Relaxed structures: Ibam Ba2ZnSb2(110) on P63/mmc SrIn2P2(0001)

2 cells of Ba2ZnSb2(110) on 8 of SrIn2P2(0001), with [001] along [1-100]; the film is strained by +3.3% and +2.1% in the plane and −1.7% along its normal. The learned potential PET-MAD placed the film on the substrate, for up to three pairs of terminations. DFT then relaxed up to 6 Å on each side of the interface, with the rest of the substrate held and the rest of the film rigid, and the same atoms of each slab alone.

The interface (32 Ba, 48 In, 48 P, 32 Sb, 24 Sr and 16 Zn atoms), relaxed in r2SCAN+rVV10:
200
Lattice="0 7.1145 0 -16.4303 0 0 0 0 64" pbc="T T F"
In -14.377 1.188 6.898
In -10.269 1.188 6.898
In -6.162 1.188 6.898
In -2.054 1.188 6.898
In -12.323 4.745 6.898
In -8.216 4.745 6.898
In -4.108 4.745 6.898
In 0 4.745 6.898
P -12.323 2.374 8.111
P -8.215 2.374 8.111
P -4.108 2.374 8.111
P 0 2.374 8.111
P -14.377 5.932 8.111
P -10.269 5.932 8.111
P -6.161 5.932 8.111
P -2.054 5.932 8.111
Sr -12.322 0.002 10.038
Sr -8.215 0.002 10.038
Sr -4.107 0.002 10.038
Sr 0 0.002 10.038
Sr -14.376 3.559 10.038
Sr -10.269 3.559 10.038
Sr -6.161 3.559 10.038
Sr -2.054 3.559 10.038
P -14.377 1.186 12.021
P -10.269 1.186 12.021
P -6.161 1.186 12.021
P -2.054 1.186 12.021
P -12.323 4.743 12.021
P -8.215 4.743 12.021
P -4.108 4.743 12.021
P 0 4.743 12.021
In -12.323 2.372 13.155
In -8.215 2.372 13.155
In -4.108 2.372 13.155
In 0 2.372 13.155
In -14.377 5.929 13.155
In -10.269 5.929 13.155
In -6.161 5.929 13.155
In -2.054 5.929 13.155
In -12.323 2.372 15.934
In -8.215 2.372 15.934
In -4.108 2.372 15.934
In 0 2.372 15.934
In -14.377 5.929 15.934
In -10.269 5.929 15.934
In -6.161 5.929 15.934
In -2.054 5.929 15.934
P -14.377 1.186 17.069
P -10.269 1.186 17.069
P -6.161 1.186 17.069
P -2.054 1.186 17.069
P -12.323 4.743 17.069
P -8.215 4.743 17.069
P -4.108 4.743 17.069
P 0 4.743 17.069
Sr -12.323 0 19.015
Sr -8.215 0 19.015
Sr -4.108 0 19.015
Sr 0 0 19.015
Sr -14.377 3.557 19.015
Sr -10.269 3.557 19.015
Sr -6.161 3.557 19.015
Sr -2.054 3.557 19.015
P -12.323 2.372 20.961
P -8.215 2.372 20.961
P -4.108 2.372 20.961
P 0 2.372 20.961
P -14.377 5.929 20.961
P -10.269 5.929 20.961
P -6.161 5.929 20.961
P -2.054 5.929 20.961
In -14.377 1.186 22.095
In -10.269 1.186 22.095
In -6.161 1.186 22.095
In -2.054 1.186 22.095
In -12.323 4.743 22.095
In -8.215 4.743 22.095
In -4.108 4.743 22.095
In 0 4.743 22.095
In -14.377 1.186 24.874
In -10.269 1.186 24.874
In -6.161 1.186 24.874
In -2.054 1.186 24.874
In -12.323 4.743 24.874
In -8.215 4.743 24.874
In -4.108 4.743 24.874
In 0 4.743 24.874
P -12.323 2.372 26.009
P -8.215 2.372 26.009
P -4.108 2.372 26.009
P 0 2.372 26.009
P -14.377 5.929 26.009
P -10.269 5.929 26.009
P -6.161 5.929 26.009
P -2.054 5.929 26.009
Sr -12.316 0.066 27.94
Sr -14.386 3.532 27.936
Sr -6.177 3.593 27.928
Sr -4.08 7.044 27.913
Sr -8.308 0.012 27.972
Sr -2.049 3.514 27.993
Sr -10.205 3.583 27.977
Sr -16.417 7.096 27.989
P -6.238 1.216 29.636
P -12.225 4.89 29.739
P -2 1.027 29.911
P -0.032 4.633 29.862
P -10.295 1.267 30.007
P -8.19 4.777 30.023
P -14.391 1.127 30.128
P -4.107 4.637 30.051
In -4.123 2.035 30.763
In -12.302 2.639 30.806
In -14.424 5.656 30.848
In -6.179 6.132 30.862
In -0.085 2.296 31.414
In -8.151 2.413 31.358
In -10.166 5.941 31.381
In -1.949 5.867 31.412
Ba -12.763 0.352 33.112
Ba -4.645 4.262 33.209
Sb -4.971 0.603 33.387
Sb -13.181 3.981 33.407
Ba -8.376 0.5 34.414
Ba -0.155 4.183 34.386
Sb -15.741 0.407 34.959
Sb -7.559 4.223 35.032
Zn -13.891 2.307 35.534
Zn -5.68 2.309 35.584
Zn -13.774 5.843 35.737
Zn -5.559 5.909 35.767
Sb -11.607 0.558 36.266
Sb -3.392 4.042 36.285
Ba -2.711 0.553 36.403
Ba -10.961 4.057 36.429
Sb -6.228 0.595 37.604
Sb -14.444 4.021 37.586
Ba -14.512 0.527 38.346
Ba -6.297 4.084 38.346
Ba -9.538 0.54 39.156
Ba -1.323 4.098 39.156
Sb -1.409 0.519 39.895
Sb -9.624 4.077 39.895
Ba -4.882 0.522 40.928
Ba -13.097 4.079 40.928
Sb -12.411 0.562 41.317
Sb -4.196 4.119 41.317
Zn -10.323 2.326 41.921
Zn -2.132 2.301 41.899
Zn -10.347 5.858 41.899
Zn -2.107 5.884 41.921
Sb -8.262 0.503 42.5
Sb -0.047 4.06 42.5
Ba -15.792 0.548 42.892
Ba -7.577 4.105 42.892
Sb -2.84 0.547 43.923
Sb -11.055 4.104 43.923
Ba -11.138 0.527 44.661
Ba -2.923 4.084 44.661
Ba -6.165 0.54 45.471
Ba -14.38 4.098 45.471
Sb -14.466 0.519 46.209
Sb -6.251 4.077 46.209
Ba -1.508 0.522 47.243
Ba -9.724 4.079 47.243
Sb -9.037 0.562 47.632
Sb -0.822 4.119 47.632
Zn -15.189 2.301 48.214
Zn -6.949 2.326 48.236
Zn -15.164 5.884 48.236
Zn -6.974 5.858 48.214
Sb -4.888 0.503 48.814
Sb -13.103 4.06 48.814
Ba -12.418 0.548 49.207
Ba -4.203 4.105 49.207
Sb -15.896 0.547 50.238
Sb -7.681 4.104 50.238
Ba -7.765 0.527 50.975
Ba -15.98 4.084 50.975
Ba -2.791 0.54 51.785
Ba -11.006 4.098 51.785
Sb -11.091 0.535 52.479
Sb -2.876 4.092 52.479
Ba -14.619 0.535 53.666
Ba -6.403 4.092 53.666
Sb -5.671 0.536 53.994
Sb -13.887 4.093 53.994
Zn -11.799 2.251 54.476
Zn -3.582 2.375 54.476
Zn -3.584 5.808 54.476
Zn -11.797 5.933 54.476
Sb -1.539 0.533 55.083
Sb -9.754 4.09 55.083
Ba -9.08 0.539 55.375
Ba -0.865 4.096 55.375
Sb -12.378 0.531 56.548
Sb -4.163 4.089 56.548
Ba -4.208 0.53 57.095
Ba -12.423 4.087 57.095

The strained slab of Ibam Ba2ZnSb2(110) alone (32 Ba, 32 Sb and 16 Zn atoms), relaxed in r2SCAN+rVV10:
80
Lattice="0 7.1145 0 -16.4303 0 0 0 0 38.4" pbc="T T F"
Ba -13.109 0.504 7.183
Ba -4.894 4.061 7.183
Sb -4.92 0.504 7.718
Sb -13.136 4.061 7.718
Ba -8.218 0.504 8.877
Ba -0.003 4.061 8.877
Sb -15.793 0.505 9.188
Sb -7.578 4.062 9.188
Zn -5.521 2.227 9.778
Zn -13.737 2.339 9.779
Zn -13.737 5.784 9.778
Zn -5.521 5.896 9.779
Sb -11.618 0.504 10.263
Sb -3.403 4.061 10.263
Ba -2.729 0.505 10.566
Ba -10.945 4.062 10.566
Sb -6.237 0.505 11.799
Sb -14.453 4.063 11.799
Ba -14.524 0.502 12.48
Ba -6.308 4.059 12.48
Ba -9.55 0.515 13.29
Ba -1.335 4.073 13.29
Sb -1.421 0.495 14.029
Sb -9.636 4.052 14.029
Ba -4.894 0.497 15.062
Ba -13.109 4.054 15.062
Sb -12.423 0.537 15.451
Sb -4.208 4.094 15.451
Zn -2.144 2.276 16.033
Zn -10.359 5.833 16.033
Zn -10.334 2.301 16.055
Zn -2.119 5.859 16.055
Sb -8.273 0.478 16.634
Sb -0.058 4.035 16.634
Ba -15.804 0.523 17.026
Ba -7.588 4.08 17.026
Sb -2.851 0.522 18.057
Sb -11.067 4.08 18.057
Ba -11.15 0.502 18.795
Ba -2.935 4.059 18.795
Ba -6.176 0.515 19.605
Ba -14.391 4.073 19.605
Sb -14.477 0.495 20.343
Sb -6.262 4.052 20.343
Ba -1.52 0.497 21.377
Ba -9.735 4.054 21.377
Sb -9.049 0.537 21.766
Sb -0.834 4.094 21.766
Zn -15.2 2.276 22.348
Zn -6.985 5.833 22.348
Zn -6.961 2.301 22.37
Zn -15.176 5.859 22.37
Sb -4.9 0.478 22.948
Sb -13.115 4.035 22.948
Ba -12.43 0.523 23.341
Ba -4.215 4.08 23.341
Sb -15.908 0.522 24.372
Sb -7.693 4.08 24.372
Ba -7.776 0.502 25.109
Ba -15.991 4.059 25.109
Ba -2.803 0.515 25.919
Ba -11.018 4.073 25.919
Sb -11.103 0.51 26.613
Sb -2.888 4.067 26.613
Ba -14.63 0.51 27.8
Ba -6.415 4.067 27.8
Sb -5.683 0.511 28.129
Sb -13.898 4.068 28.129
Zn -11.81 2.226 28.61
Zn -3.594 2.35 28.61
Zn -3.595 5.783 28.61
Zn -11.809 5.908 28.61
Sb -1.551 0.508 29.217
Sb -9.766 4.065 29.217
Ba -9.092 0.514 29.509
Ba -0.877 4.071 29.509
Sb -12.389 0.507 30.683
Sb -4.174 4.064 30.683
Ba -4.22 0.505 31.229
Ba -12.435 4.062 31.229
